Relaxed point defects in PSbIn2 (P-4m2)

Each is one defect in a periodic cell, named by the atoms that it adds and removes. Nearby atoms may have rearranged, and its site needn't be the most stable one. Unless it was free, the lattice is the bulk crystal's, which may come from another functional.

One P vacancy (In24P11Sb12, charge -3), relaxed in r2SCAN:
47
Lattice="-4.3997 -8.7993 -6.2489 4.3997 -8.7993 6.2489 -8.7993 4.3997 6.2489" pbc="T T T"
Sb -2.383 -11.003 -3.3
Sb -2.392 -6.602 -3.288
Sb -6.429 -6.605 -3.236
In -2.214 -13.175 -1.516
In -6.617 -8.801 -1.486
In -2.219 -8.811 -1.539
In -2.174 -4.43 -1.524
In -6.547 -4.451 -1.429
P -4.393 -13.207 0.009
P -8.783 -8.803 0.012
P -4.404 -8.814 -0.036
P -8.726 -4.406 0.008
P -4.343 -4.398 -0.019
In -0.037 -15.655 0.78
In -0.04 -1.95 0.784
In -4.447 -11.008 1.432
In 0.035 -10.993 1.406
In -8.82 -6.58 1.444
In -4.365 -6.603 1.366
In 0.049 -6.626 1.399
In -8.826 -2.231 1.453
In -4.352 -2.213 1.466
Sb -2.022 -2.207 3.029
Sb -2.199 -10.995 3.133
Sb -6.565 -6.603 3.115
Sb -2.183 -6.6 3.138
Sb -6.586 -2.219 3.142
Sb -6.6 -11.141 3.25
Sb 2.172 -10.841 3.239
Sb 2.181 -6.76 3.243
In -6.593 -8.818 4.812
In -2.198 -4.354 4.842
In -6.585 0.018 4.81
In -2.222 -8.801 4.891
In -6.579 -4.415 4.873
In -6.881 -13.18 5.435
In 2.435 -8.807 5.432
P -8.823 -8.732 6.167
P -8.836 -4.415 6.193
P -8.804 -0.073 6.176
P -4.427 -8.786 6.304
P -0.077 -8.781 6.349
P -4.387 -4.388 6.304
In -4.407 -2.17 7.749
In -4.4 -6.6 7.775
In -0.019 -6.578 7.777
Sb -2.207 -6.437 9.539

One P vacancy (In24P11Sb12, charge +1), relaxed in r2SCAN:
47
Lattice="-4.3997 -8.7993 -6.2489 4.3997 -8.7993 6.2489 -8.7993 4.3997 6.2489" pbc="T T T"
Sb -6.67 -6.629 -3.113
In -2.288 -13.156 -1.375
In -6.576 -8.897 -1.442
In -2.237 -8.876 -1.376
In -6.643 -4.41 -1.388
In -2.175 -4.403 -1.361
P -4.432 -8.867 0.042
P -8.811 -4.457 0.045
P -4.4 -4.433 -0.025
In 0.327 -1.942 1.027
In -0.022 -10.889 1.399
In -8.703 -6.651 1.444
In -4.376 -6.628 1.374
In 0.02 -6.519 1.382
In -4.315 -2.255 1.409
In -8.731 -2.238 1.385
In -4.491 -11.047 1.53
In 0.024 -14.784 1.784
Sb -1.943 -2.127 2.875
Sb -2.214 -11.003 3.145
Sb -10.953 -6.623 3.099
Sb -2.182 -6.597 3.096
Sb -6.524 -2.309 3.102
Sb -6.522 -6.691 3.155
Sb -10.899 -2.228 3.174
Sb -6.674 -11.249 3.36
In 1.548 -8.788 4.473
In -2.161 -4.316 4.694
In -6.601 -8.895 4.84
In -2.341 -8.786 4.832
In -6.585 -4.473 4.849
In -6.557 -0.113 4.791
In -6.828 -13.497 5.223
P -8.833 -8.664 6.198
P -4.345 -4.371 6.193
P -0.06 -4.366 6.247
P -8.795 -4.332 6.228
P -4.358 -0.051 6.246
P -8.741 0.05 6.206
P -4.456 -8.799 6.301
P -0.172 -8.804 6.295
In -4.304 -6.545 7.632
In -0.047 -6.549 7.619
In -4.304 -2.232 7.668
Sb -6.564 -6.647 9.33
Sb -2.165 -6.645 9.421
Sb -6.563 -2.118 9.36

One P vacancy (In24P11Sb12, charge -1), relaxed in r2SCAN:
47
Lattice="-4.3997 -8.7993 -6.2489 4.3997 -8.7993 6.2489 -8.7993 4.3997 6.2489" pbc="T T T"
Sb -2.442 -6.611 -3.352
Sb -6.622 -6.569 -3.109
In -2.247 -4.38 -1.56
In -6.603 -8.843 -1.478
In -2.234 -8.752 -1.486
In -2.2 -13.138 -1.437
In -6.594 -4.38 -1.391
P -4.405 -13.184 -0.004
P -0.016 -13.136 0.011
P -4.426 -8.85 -0.001
P -8.757 -4.45 0.048
P -4.377 -4.409 -0.03
In -0.357 -15.549 1.025
In 0.303 -2.062 0.997
In 0.005 -6.565 1.345
In -8.71 -6.644 1.44
In -4.386 -6.621 1.362
In -8.838 -2.245 1.445
In -4.341 -2.194 1.388
In -4.478 -11.048 1.495
In 0.024 -10.91 1.485
Sb -1.973 -2.142 2.889
Sb -10.974 -6.583 3.077
Sb -2.19 -6.577 3.095
Sb 2.157 -6.573 3.121
Sb -6.564 -2.304 3.094
Sb -2.224 -10.956 3.162
Sb -6.527 -6.7 3.164
Sb 2.23 -10.737 3.307
Sb -6.656 -11.257 3.377
In -2.154 -4.322 4.751
In -6.554 -0.098 4.778
In -6.604 -8.901 4.883
In -2.244 -8.742 4.876
In -6.558 -4.464 4.858
In -6.797 -13.532 5.291
In 2.346 -8.453 5.25
P -8.815 -0.027 6.093
P -8.813 -4.38 6.19
P -4.425 -8.794 6.321
P -0.06 -8.757 6.287
P -4.345 -4.377 6.251
P -4.361 -0.056 6.253
In -4.42 -6.576 7.723
In -0.051 -6.571 7.697
In -4.361 -2.207 7.742
Sb -2.204 -6.619 9.425

One P vacancy (In24P11Sb12, charge -2, atomic moments summing to 0.5 μB), loosely relaxed in r2SCAN:
47
Lattice="-4.3997 -8.7993 -6.2489 4.3997 -8.7993 6.2489 -8.7993 4.3997 6.2489" pbc="T T T"
Sb -2.339 -11.013 -3.286
Sb -2.358 -6.615 -3.293
Sb -6.462 -6.613 -3.233
In -2.233 -13.193 -1.5
In -6.618 -8.81 -1.485
In -2.225 -8.816 -1.526
In -2.2 -4.411 -1.529
In -6.539 -4.438 -1.44
P -8.774 -8.812 0.016
P -4.413 -8.823 -0.033
P -8.706 -4.419 0.011
P -4.351 -4.402 -0.023
In -0.049 -15.644 0.87
In 0.001 -1.961 0.867
In -4.452 -11.016 1.438
In 0.015 -10.987 1.419
In -8.789 -6.592 1.441
In -4.379 -6.609 1.361
In 0.022 -6.613 1.394
In -8.796 -2.239 1.443
In -4.368 -2.201 1.439
Sb -2.043 -2.195 2.998
Sb -2.211 -10.984 3.137
Sb -6.561 -6.615 3.13
Sb -2.198 -6.6 3.124
Sb -6.576 -2.221 3.148
Sb 2.178 -10.829 3.23
Sb 2.169 -6.744 3.212
Sb -6.606 -11.148 3.275
In -6.585 -8.825 4.83
In -2.191 -4.36 4.817
In -6.569 0.015 4.807
In -2.237 -8.788 4.889
In -6.574 -4.416 4.874
In -6.845 -13.209 5.426
In 2.407 -8.769 5.398
P -8.809 -0.042 6.148
P -8.825 -8.758 6.165
P -8.836 -4.412 6.188
P -4.427 -8.783 6.319
P -0.093 -8.769 6.331
P -4.376 -4.383 6.292
P -0.005 -4.403 6.251
In -4.396 -2.182 7.749
In -4.389 -6.586 7.764
In -0.03 -6.573 7.758
Sb -2.203 -6.441 9.539

One P vacancy (In24P11Sb12, charge -4, atomic moments summing to 0.6 μB), relaxed in r2SCAN:
47
Lattice="-4.3997 -8.7993 -6.2489 4.3997 -8.7993 6.2489 -8.7993 4.3997 6.2489" pbc="T T T"
Sb -2.393 -10.995 -3.261
Sb -2.401 -6.601 -3.264
Sb -6.424 -6.596 -3.211
In -2.198 -13.187 -1.513
In -6.62 -8.785 -1.46
In -2.208 -8.799 -1.518
In -2.154 -4.422 -1.515
In -6.566 -4.453 -1.403
P -4.384 -13.218 0.009
P -8.796 -8.787 0.015
P -4.398 -8.801 -0.021
P -8.757 -4.403 -0.001
P -4.341 -4.39 -0.015
In -0.036 -15.702 0.807
In -0.036 -1.902 0.819
In -4.435 -11.008 1.423
In 0.052 -11 1.387
In -8.846 -6.566 1.448
In -4.359 -6.591 1.379
In 0.068 -6.61 1.389
In -8.849 -2.237 1.452
In -4.341 -2.203 1.467
Sb -2.183 -11.008 3.128
Sb -6.574 -6.608 3.114
Sb -2.165 -6.603 3.142
Sb -6.591 -2.204 3.136
Sb -2.02 -2.194 3.058
Sb -6.601 -11.15 3.215
Sb 2.172 -10.84 3.227
Sb 2.19 -6.766 3.225
In -6.621 -8.839 4.804
In -2.198 -4.351 4.85
In -6.602 0.036 4.815
In -2.223 -8.814 4.892
In -6.588 -4.409 4.863
In -6.929 -13.186 5.387
In 2.49 -8.807 5.397
P -8.822 -8.754 6.194
P -8.825 -4.406 6.204
P -8.798 -0.051 6.206
P -4.441 -8.805 6.285
P -0.054 -8.797 6.315
P -4.398 -4.398 6.292
In -4.411 -2.173 7.726
In -4.416 -6.617 7.752
In -0.004 -6.607 7.767
Sb -2.211 -6.443 9.498

One Sb vacancy (In24P12Sb11, charge +3), relaxed in r2SCAN:
47
Lattice="-4.3997 -8.7993 -6.2489 4.3997 -8.7993 6.2489 -8.7993 4.3997 6.2489" pbc="T T T"
Sb -6.46 -6.62 -3.089
In -2.243 -13.14 -1.489
In -6.562 -4.371 -1.458
In -6.616 -8.834 -1.389
In -2.193 -9.094 -1.086
In -2.224 -4.078 -1.06
P -8.807 -4.435 -0.08
P -4.373 -13.191 -0.008
P -4.437 -8.784 0.054
P 0.04 -8.8 0.085
P -4.464 -4.39 0.089
P 0.022 -4.372 0.085
In -0.284 -15.394 1.051
In -8.524 -2.205 1.102
In -0.011 -11.052 1.446
In -4.408 -11.033 1.429
In -8.768 -6.601 1.367
In -4.396 -6.601 1.47
In -0.013 -6.587 1.474
In -4.523 -2.153 1.49
In -0.089 -2.134 1.471
Sb -6.626 -10.997 3.089
Sb -2.202 -10.967 3.131
Sb -6.623 -6.593 3.117
Sb -10.998 -6.477 3.055
Sb -2.204 -6.565 3.157
Sb -6.767 -2.201 3.232
Sb -2.288 -2.215 3.166
In -6.603 -13.196 4.755
In 2.153 -8.873 4.775
In -6.588 -8.811 4.769
In -2.152 -8.765 4.827
In -6.601 -4.459 4.87
In -2.2 -4.4 4.893
In -6.621 0.067 4.856
P -4.404 -8.767 6.191
P -8.796 -8.749 6.153
P -4.423 0.006 6.243
P 0.014 -8.815 6.259
P -4.412 -4.405 6.259
In -4.298 -6.599 7.64
In 0.119 -6.598 7.624
In -4.42 -2.198 7.627
Sb -6.546 -6.728 9.308
Sb -2.098 -6.605 9.338
Sb -6.586 -2.208 9.378
P -4.401 -4.451 12.408

One Sb vacancy (In24P12Sb11, charge -3), relaxed in r2SCAN:
47
Lattice="-4.3997 -8.7993 -6.2489 4.3997 -8.7993 6.2489 -8.7993 4.3997 6.2489" pbc="T T T"
P -4.386 -8.691 -6.145
Sb -6.387 -6.596 -3.205
Sb -2.298 -10.757 -3.086
In -1.889 -8.103 -1.735
In -2.467 -5.04 -1.642
In -2.144 -13.056 -1.414
In -6.567 -8.766 -1.433
In -6.684 -4.459 -1.402
P -4.284 -8.706 -0.153
P -0.103 -4.431 -0.106
P -4.372 -13.155 -0.013
P 0.021 -13.11 0.034
P -8.873 -4.487 0.002
P -4.491 -4.388 -0.003
In -4.342 -10.883 1.33
In -0.039 -2.218 1.316
In 0.102 -10.908 1.422
In -8.912 -6.667 1.413
In -4.465 -6.598 1.371
In 0.049 -6.543 1.413
In -4.514 -2.189 1.421
In 0.633 -15.154 1.698
In -9.469 -2.512 1.74
Sb -6.819 -2.198 3.033
Sb -6.54 -10.98 3.127
Sb -2.172 -11.01 3.122
Sb -6.648 -6.595 3.123
Sb -2.224 -6.645 3.118
Sb -2.252 -2.208 3.104
Sb 2.247 -11.208 3.244
Sb 2.228 -6.575 3.182
In -6.66 -13.232 4.848
In -2.182 -4.422 4.824
In -6.547 -4.339 4.819
In -6.643 -0.053 4.819
In 2.249 -8.865 4.891
In -6.585 -8.764 4.881
In -2.289 -8.845 4.907
P -0.013 -8.783 6.245
P -4.407 -0.058 6.221
P -4.366 -4.449 6.267
P -8.71 -4.325 6.257
P -4.467 -8.956 6.387
In -4.411 -6.692 7.661
In 0.115 -6.569 7.664
In -4.373 -2.235 7.675
Sb -2.148 -6.615 9.343

One Sb vacancy (In24P12Sb11, charge +1), relaxed in r2SCAN:
47
Lattice="-4.3997 -8.7993 -6.2489 4.3997 -8.7993 6.2489 -8.7993 4.3997 6.2489" pbc="T T T"
Sb -6.489 -6.627 -3.093
Sb -2.248 -10.612 -3.036
In -2.23 -13.013 -1.47
In -2.201 -8.158 -1.366
In -2.186 -5.021 -1.366
In -6.529 -4.388 -1.419
In -6.621 -8.815 -1.328
P -8.805 -4.439 -0.064
P -4.386 -13.172 -0.011
P -8.847 -8.773 0.041
P -4.403 -8.727 0.013
P -4.388 -4.44 0.027
P -0.004 -4.41 0.049
P -0.025 -8.758 0.069
In -0.28 -15.42 1.058
In -8.524 -2.203 1.129
In -4.347 -10.957 1.367
In -4.432 -2.226 1.417
In 0.05 -10.989 1.451
In -8.888 -6.578 1.46
In -4.484 -6.589 1.481
In 0.07 -6.578 1.489
In -0.03 -2.209 1.474
Sb -6.573 -10.989 3.061
Sb -2.179 -10.992 3.127
Sb -2.211 -6.565 3.127
Sb 2.224 -11.377 3.193
Sb -6.678 -6.567 3.168
Sb 2.234 -6.599 3.237
Sb -6.675 -2.208 3.188
Sb -2.258 -2.197 3.185
In -6.581 -13.202 4.734
In 2.177 -8.994 4.777
In -6.602 -8.817 4.776
In -2.156 -8.77 4.806
In -6.655 -4.415 4.925
In -2.234 -4.411 4.889
In -6.64 0.038 4.875
P -4.406 -8.77 6.195
P 0.021 -8.831 6.246
P -8.795 -8.744 6.188
P -4.44 -4.406 6.297
In 0.102 -6.597 7.608
In -4.41 -6.61 7.697
In -4.437 -2.192 7.673
Sb -2.127 -6.631 9.324
P -4.378 -4.485 12.412

One Sb vacancy (In24P12Sb11, charge -1), relaxed in r2SCAN:
47
Lattice="-4.3997 -8.7993 -6.2489 4.3997 -8.7993 6.2489 -8.7993 4.3997 6.2489" pbc="T T T"
Sb -6.192 -6.598 -3.228
Sb -2.258 -10.665 -3.01
In -2.145 -13.048 -1.398
In -6.606 -8.737 -1.43
In -6.594 -4.452 -1.43
In -2.197 -8.162 -1.343
In -2.188 -5.003 -1.335
P -8.848 -4.427 -0.071
P -4.358 -13.173 -0.01
P -4.423 -8.742 0.007
P -4.424 -4.424 0.015
P 0.007 -8.761 0.07
P 0.018 -4.417 0.062
In 0.663 -15.416 1.334
In -9.462 -2.224 1.317
In -4.352 -10.96 1.396
In 0.097 -11.002 1.445
In -8.945 -6.577 1.381
In -4.615 -2.225 1.436
In -4.488 -6.582 1.457
In 0.075 -6.588 1.502
In -0.053 -2.201 1.463
Sb -7.021 -2.204 3.023
Sb -6.579 -10.989 3.105
Sb -2.152 -11.007 3.134
Sb -2.224 -6.599 3.141
Sb -6.714 -6.537 3.104
Sb -2.347 -2.193 3.144
Sb 2.274 -11.321 3.235
Sb 2.262 -6.596 3.233
In -6.611 -13.286 4.737
In -6.598 -8.732 4.777
In -6.66 -4.331 4.835
In -6.663 -0.028 4.784
In 2.234 -8.948 4.859
In -2.199 -8.808 4.863
In -2.213 -4.399 4.867
P -4.438 -8.807 6.225
P -4.453 0.016 6.208
P -8.744 4.352 6.241
P -8.736 -8.771 6.251
P 0.023 -8.826 6.261
P -4.443 -4.393 6.252
In -4.399 -6.626 7.644
In 0.253 -6.594 7.63
In -4.401 -2.176 7.647
Sb -2.065 -6.65 9.25

One Sb vacancy (In24P12Sb11, charge -2, atomic moments summing to 0.6 μB), relaxed in r2SCAN:
47
Lattice="-4.3997 -8.7993 -6.2489 4.3997 -8.7993 6.2489 -8.7993 4.3997 6.2489" pbc="T T T"
Sb -6.287 -6.607 -3.219
Sb -2.265 -10.662 -3.039
In -2.147 -13.039 -1.415
In -6.606 -8.743 -1.422
In -2.14 -8.124 -1.443
In -2.229 -5.014 -1.385
In -6.626 -4.465 -1.42
P -4.362 -13.171 -0.012
P -4.386 -8.729 -0.035
P 0.028 -8.744 0.04
P -13.172 -4.414 -0.001
P -8.851 -4.421 -0.042
P -4.441 -4.416 0.007
P 0.006 -4.417 0.016
In 0.083 -10.98 1.414
In -4.348 -10.941 1.378
In -8.927 -6.577 1.387
In -4.481 -6.584 1.437
In -4.561 -2.216 1.434
In -0.037 -2.196 1.41
In 0.628 -15.376 1.46
In 0.071 -6.577 1.472
In -9.471 -2.273 1.483
Sb -6.923 -2.198 3.021
Sb -6.567 -10.987 3.113
Sb -2.157 -11.013 3.128
Sb -6.693 -6.553 3.117
Sb -2.217 -6.61 3.131
Sb -2.296 -2.194 3.134
Sb 2.253 -11.316 3.21
Sb 2.247 -6.599 3.217
In -6.618 -13.271 4.775
In 2.233 -8.953 4.85
In -6.602 -8.745 4.816
In -6.622 -4.323 4.827
In -6.634 -0.041 4.793
In -2.229 -8.822 4.868
In -2.2 -4.403 4.854
P 0.013 -8.82 6.243
P -4.437 0.001 6.23
P -4.443 -8.851 6.266
P -8.766 -8.76 6.254
P -4.414 -4.409 6.257
In -4.402 -6.649 7.638
In 0.193 -6.596 7.642
In -4.395 -2.196 7.66
Sb -2.106 -6.639 9.282

One In vacancy (In23P12Sb12, charge -3), loosely relaxed in r2SCAN:
47
Lattice="-4.3997 -8.7993 -6.2489 4.3997 -8.7993 6.2489 -8.7993 4.3997 6.2489" pbc="T T T"
P -4.402 -8.775 -6.091
Sb -2.682 -6.611 -3.401
Sb -6.15 -6.603 -3.325
Sb -2.24 -11.014 -3.113
In -2.212 -4.553 -1.553
In -6.611 -8.668 -1.497
In -2.209 -8.656 -1.539
In -6.637 -4.543 -1.488
In -2.095 -13.157 -1.321
P -4.371 -13.206 0.039
P -4.4 -8.796 -0.03
P -8.817 -4.405 -0.011
P -4.403 -4.415 -0.049
P 0.013 -13.215 0.154
In 0.014 -10.957 1.333
In -0.026 -2.237 1.336
In -4.379 -10.977 1.424
In -8.838 -6.588 1.409
In -4.397 -6.599 1.378
In 0.038 -6.596 1.424
In -4.404 -2.229 1.384
In -8.995 -2.215 1.49
Sb -2.164 -11.011 3.145
Sb 2.198 -10.988 3.133
Sb -6.601 -6.618 3.119
Sb -2.193 -6.603 3.138
Sb -6.65 -2.203 3.078
Sb -2.209 -2.197 3.142
Sb -6.587 -11 3.174
Sb 2.223 -6.592 3.188
In -6.589 -4.387 4.818
In -6.602 -0.008 4.816
In -6.702 -13.233 4.922
In -6.69 -8.777 4.917
In -2.195 -8.817 4.875
In 2.302 -8.836 4.919
In -2.169 -4.392 4.869
P -8.806 -4.341 6.202
P -8.822 -0.057 6.199
P -4.395 0.004 6.232
P -4.411 -8.807 6.261
P 0.023 -8.796 6.269
P -4.392 -4.398 6.261
In -4.382 -6.617 7.68
In -4.384 -2.186 7.682
In 0.195 -6.611 7.776
Sb -2.136 -6.585 9.368

One In vacancy (In23P12Sb12, charge -2, atomic moments summing to 0.5 μB), loosely relaxed in r2SCAN:
47
Lattice="-4.3997 -8.7993 -6.2489 4.3997 -8.7993 6.2489 -8.7993 4.3997 6.2489" pbc="T T T"
P -4.393 -8.792 -6.097
Sb -6.071 -6.601 -3.251
Sb -2.757 -6.619 -3.327
Sb -2.262 -11.03 -3.141
In -6.569 -8.717 -1.46
In -2.261 -8.726 -1.508
In -6.585 -4.487 -1.451
In -2.257 -4.5 -1.527
In -2.074 -13.16 -1.341
P -4.338 -13.193 0.028
P -4.4 -8.813 0.023
P -8.825 -4.416 -0.04
P -4.399 -4.402 0.009
P 0.016 -13.215 0.158
In 0.027 -10.951 1.318
In -0.058 -2.258 1.315
In -8.847 -6.589 1.4
In -4.397 -6.601 1.414
In 0.029 -6.6 1.416
In -9.051 -2.214 1.398
In -4.452 -2.208 1.42
In -4.37 -10.996 1.464
Sb -6.62 -6.61 3.116
Sb -6.742 -2.203 3.082
Sb -2.23 -2.207 3.145
Sb -6.594 -10.997 3.179
Sb -2.132 -10.996 3.152
Sb -2.183 -6.602 3.15
Sb 2.225 -6.59 3.166
In -6.603 -4.392 4.822
In -6.61 -0.002 4.806
In -6.711 -13.243 4.895
In -6.703 -8.766 4.904
In -2.187 -8.809 4.884
In 2.321 -8.832 4.898
In -2.167 -4.396 4.878
P -8.833 -4.34 6.186
P -8.84 -0.067 6.176
P -4.395 0.012 6.21
P -4.421 -8.792 6.251
P 0.051 -8.802 6.267
P -4.394 -4.394 6.256
In -4.339 -6.607 7.676
In 0.26 -6.602 7.694
In -4.376 -2.177 7.668
Sb -2.053 -6.589 9.346
Sb -6.572 -6.582 9.361

One interstitial P atom (In24P13Sb12, charge +1), relaxed in r2SCAN:
49
Lattice="-4.3997 -8.7993 -6.2489 4.3997 -8.7993 6.2489 -8.7993 4.3997 6.2489" pbc="T T T"
Sb -6.629 -6.54 -3.065
In -6.571 -8.823 -1.481
In -2.196 -13.189 -1.383
In -2.158 -4.404 -1.407
In -2.331 -8.799 -1.252
In -6.641 -4.403 -1.219
P -0.013 -13.184 0.008
P -0.081 -8.824 0.046
P -4.347 -4.409 0.014
P -4.499 -8.811 0.094
P -9.033 -4.388 0.157
In -8.717 -6.96 1.321
In -0.033 -2.216 1.305
In -8.733 -1.846 1.317
In -0.094 -15.399 1.371
In -4.361 -6.579 1.44
In 0.03 -6.594 1.39
In -4.337 -2.185 1.387
In -4.416 -11.035 1.465
In -0.043 -11.032 1.468
P -9.739 -4.401 2.269
Sb -11.016 -6.564 3.015
Sb -11.03 -2.232 3.02
Sb -6.581 -2.217 3.041
Sb -6.65 -11.033 3.119
Sb -6.597 -6.639 3.084
Sb -2.148 -6.566 3.111
Sb -2.15 -2.234 3.1
Sb -2.235 -11.051 3.206
In -6.801 -4.419 4.746
In -6.63 -0.019 4.733
In -6.734 -13.214 4.842
In -6.66 -8.818 4.8
In -2.16 -8.769 4.785
In 2.134 -8.786 4.806
In -2.234 -4.398 4.854
P -4.412 -8.61 6.096
P -4.506 -4.396 6.135
P -4.413 -0.182 6.08
P 4.299 -8.795 6.23
P -0.014 -4.382 6.246
P -8.761 -0.035 6.203
P -0.016 -8.779 6.251
In -4.43 -6.503 7.605
In -4.419 -2.283 7.596
In 0.003 -6.584 7.658
Sb -2.232 -6.577 9.337
Sb -6.601 -6.607 9.366
Sb -6.585 -2.168 9.36

One interstitial P atom (In24P13Sb12, charge +3), loosely relaxed in r2SCAN:
49
Lattice="-4.3997 -8.7993 -6.2489 4.3997 -8.7993 6.2489 -8.7993 4.3997 6.2489" pbc="T T T"
P -4.412 -8.799 -6.022
P -4.362 -8.828 -3.724
Sb -2.398 -10.865 -3.256
Sb -6.429 -6.706 -3.176
In -2.32 -13.116 -1.461
In -2.303 -4.543 -1.544
In -6.498 -4.411 -1.447
In -6.674 -8.769 -1.209
In -2.095 -8.841 -1.216
P -4.384 -8.814 0.039
P -8.688 -4.416 -0.029
P -4.357 -4.422 -0.011
P -4.384 -13.182 0.055
P -8.862 -8.802 0.113
In -0.02 -14.943 1.127
In -0.115 -2.691 1.132
In -4.405 -6.587 1.412
In -8.832 -6.54 1.419
In -8.733 -2.222 1.352
In -4.379 -2.203 1.363
In -4.389 -11.014 1.482
In 0.079 -10.926 1.485
In 0.021 -6.682 1.479
Sb -11.092 -2.431 2.966
Sb -2.157 -10.981 3.139
Sb -6.616 -6.565 3.102
Sb -2.215 -6.558 3.141
Sb -6.554 -2.259 3.107
Sb -2.111 -2.056 3.084
Sb -6.595 -11.022 3.21
Sb 2.238 -6.608 3.202
In -2.233 -8.771 4.85
In -6.494 -8.747 4.782
In -2.127 -4.348 4.847
In -6.508 -0.052 4.765
In 2.097 -8.818 4.938
In -6.508 -4.415 4.862
In -6.525 -13.2 4.958
P -8.795 -8.464 6.009
P -8.81 -0.349 5.991
P -4.394 -8.777 6.29
P -0.073 -8.786 6.288
P -8.686 -4.407 6.29
P -4.327 -4.369 6.258
In -4.296 -6.566 7.665
In 0.05 -6.603 7.684
In -4.372 -2.228 7.72
Sb -6.487 -6.609 9.426
Sb -2.133 -6.568 9.447

One interstitial P atom (In24P13Sb12, charge -1), loosely relaxed in r2SCAN:
49
Lattice="-4.3997 -8.7993 -6.2489 4.3997 -8.7993 6.2489 -8.7993 4.3997 6.2489" pbc="T T T"
Sb -2.395 -6.652 -3.285
Sb -6.722 -6.581 -3.043
In -2.171 -4.469 -1.571
In -2.26 -8.826 -1.513
In -2.211 -13.19 -1.394
In -6.543 -8.845 -1.411
In -6.41 -4.383 -1.376
P -0.056 -12.89 0.012
P -8.722 -8.867 0.038
P -4.379 -8.842 0.015
P -4.247 -4.434 -0.005
P -8.486 -4.441 0.095
P -12.249 -4.63 0.608
In -0.057 -6.554 1.293
In 0.054 -2.456 1.324
In -0.298 -15.024 1.372
In -0.025 -10.761 1.414
In -4.372 -6.628 1.399
In -8.851 -2.243 1.442
In -4.41 -2.246 1.407
In -4.487 -11.026 1.484
In -8.726 -6.657 1.457
Sb 2.069 -6.535 3.044
Sb -2.215 -11.003 3.135
Sb -10.984 -6.684 3.102
Sb -2.184 -6.629 3.126
Sb -6.606 -2.288 3.123
Sb -2.154 -2.212 3.059
Sb 2.156 -10.918 3.168
Sb -6.536 -6.706 3.168
Sb -6.644 -11.177 3.286
In 1.899 -8.686 4.84
In -6.594 -4.472 4.843
In -2.211 -4.403 4.812
In -6.484 -0.099 4.83
In -6.212 -13.462 4.943
In -6.673 -8.892 4.906
In -2.349 -8.82 4.862
P -9.109 -12.147 5.61
P -8.848 -4.31 6.147
P -8.781 -0.089 6.066
P -0.024 -4.402 6.248
P -4.485 -8.812 6.317
P -0.19 -8.83 6.287
P -4.399 -4.415 6.254
In -0.065 -6.606 7.628
In -4.453 -6.584 7.692
In -4.41 -2.259 7.739
Sb -2.212 -6.702 9.363

One interstitial P atom (In24P13Sb12, charge -3), loosely relaxed in r2SCAN:
49
Lattice="-4.3997 -8.7993 -6.2489 4.3997 -8.7993 6.2489 -8.7993 4.3997 6.2489" pbc="T T T"
Sb -6.581 -6.575 -3.084
In -2.224 -8.892 -1.463
In -2.315 -13.152 -1.423
In -6.572 -8.834 -1.429
In -2.146 -4.462 -1.38
In -6.696 -4.711 -0.846
P -0.107 -13.224 0.014
P -8.741 -8.855 0.019
P -4.386 -8.824 0.044
P -0.03 -8.812 0.004
P -4.264 -4.44 0.09
P -10.059 -4.459 0.597
In -8.377 -6.409 0.816
In -0.049 -15.462 1.38
In -0.093 -11.007 1.429
In 0.049 -6.614 1.408
In -4.343 -11.021 1.502
In -4.374 -6.629 1.518
In -4.352 -2.247 1.464
In 0.11 -2.219 1.492
In -8.697 -1.719 1.53
Sb -10.735 -6.66 3.034
Sb 2.142 -11.029 3.146
Sb -6.673 -6.684 3.136
Sb -10.984 -2.225 3.093
Sb -2.135 -6.683 3.178
Sb 2.21 -6.629 3.174
Sb -6.552 -2.26 3.195
Sb -2.131 -2.272 3.162
Sb -2.168 -11.254 3.254
Sb -6.56 -11.129 3.266
In -7.112 -13.435 4.811
In -2.363 -8.936 4.828
In -6.702 -8.847 4.888
In 1.881 -8.847 4.858
In -6.641 -4.505 4.857
In -2.234 -4.464 4.88
In -6.53 -0.079 4.901
P -4.36 -11.927 5.717
P -4.518 -8.488 6.24
P 4 -8.881 6.285
P -0.215 -8.846 6.325
P -0.063 -4.423 6.312
P -4.444 -4.277 6.253
P -8.737 -0.018 6.268
In 0.01 -6.628 7.709
In -4.479 -6.395 7.655
In -4.309 -2.154 7.74
Sb -2.273 -6.738 9.323

One interstitial P atom (In24P13Sb12, charge +2, atomic moments summing to 0.5 μB), loosely relaxed in r2SCAN:
49
Lattice="-4.3997 -8.7993 -6.2489 4.3997 -8.7993 6.2489 -8.7993 4.3997 6.2489" pbc="T T T"
Sb -6.623 -6.559 -3.058
In -6.578 -8.847 -1.49
In -2.185 -13.18 -1.387
In -2.162 -4.396 -1.408
In -6.606 -4.405 -1.256
In -2.364 -8.798 -1.202
P -4.405 -13.172 -0.015
P -0.014 -13.19 0.015
P -0.077 -8.819 0.038
P -4.351 -4.421 0.014
P -4.531 -8.82 0.11
P -9.005 -4.391 0.197
In -8.748 -7.019 1.25
In -0.036 -2.194 1.298
In -8.729 -1.789 1.26
In -0.077 -15.409 1.381
In -4.405 -6.583 1.447
In -0.012 -6.582 1.378
In -4.342 -2.186 1.373
In -4.428 -11.048 1.474
In -0.051 -11.031 1.46
P -9.466 -4.398 2.399
Sb -10.989 -6.502 3.01
Sb -10.975 -2.279 3.016
Sb -6.609 -2.257 3.021
Sb -6.649 -11.042 3.142
Sb 2.189 -11.006 3.107
Sb -6.668 -6.617 3.068
Sb -2.186 -6.569 3.104
Sb 2.178 -6.55 3.095
Sb -2.153 -2.251 3.092
Sb -2.244 -11.038 3.211
In -6.659 -0.038 4.698
In -6.683 -8.802 4.783
In -2.154 -8.757 4.786
In 2.105 -8.773 4.793
In -6.752 -4.427 4.794
In -6.748 -13.216 4.882
In -2.224 -4.406 4.851
P -4.433 -0.242 6.041
P -4.42 -8.561 6.062
P 4.265 -8.785 6.225
P -4.483 -4.4 6.153
P -8.771 -0.018 6.196
P -0.026 -8.773 6.258
In -4.417 -6.498 7.63
In -4.427 -2.297 7.622
In 0.015 -6.57 7.651
Sb -2.208 -6.567 9.351
